Relaxed crystal structures

NiFe2O4 (Ima2), relaxed in r2SCAN+U:
{"group": "Ima2", "cell": {"a": 5.932, "b": 8.472, "c": 6.003}, "sites": [["Ni", "4b", 0.25, 0.1229, 0], ["Fe", "4a", 0, 0, 0.4959], ["Fe", "4b", 0.25, 0.7484, 0.2431], ["O", "4b", 0.25, 0.5076, 0.2262], ["O", "4b", 0.25, 0.5138, 0.7671], ["O", "8c", 0.0175, 0.74, 0.9905]]}

Fe2TiO4 (I41/a), relaxed in r2SCAN+U:
{"group": "I4_1/a", "origin": 2, "cell": {"a": 6.017, "c": 8.615}, "sites": [["Fe", "8c", 0, 0, 0], ["Ti", "4b", 0, 0.25, 0.625], ["O", "16f", 0.0106, 0.0004, 0.2523]]}

Fe2VO4 (C2/m), relaxed in r2SCAN+U:
{"group": "C2/m", "cell": {"a": 10.251, "b": 6.069, "c": 6.004, "beta": 125.57}, "sites": [["Fe", "2a", 0, 0, 0], ["Fe", "2c", 0, 0, 0.5], ["Fe", "4e", 0.25, 0.25, 0], ["V", "4i", 0.3752, 0, 0.6252], ["O", "4i", 0.2496, 0, 0.2541], ["O", "4i", 0.2583, 0, 0.7673], ["O", "8j", 0.0071, 0.2513, 0.2617]]}

Fe2MoO4 (I41/a), relaxed in r2SCAN+U:
{"group": "I4_1/a", "origin": 2, "cell": {"a": 6.105, "c": 8.729}, "sites": [["Fe", "8c", 0, 0, 0], ["Mo", "4b", 0, 0.25, 0.625], ["O", "16f", 0.0089, 0.0076, 0.2468]]}
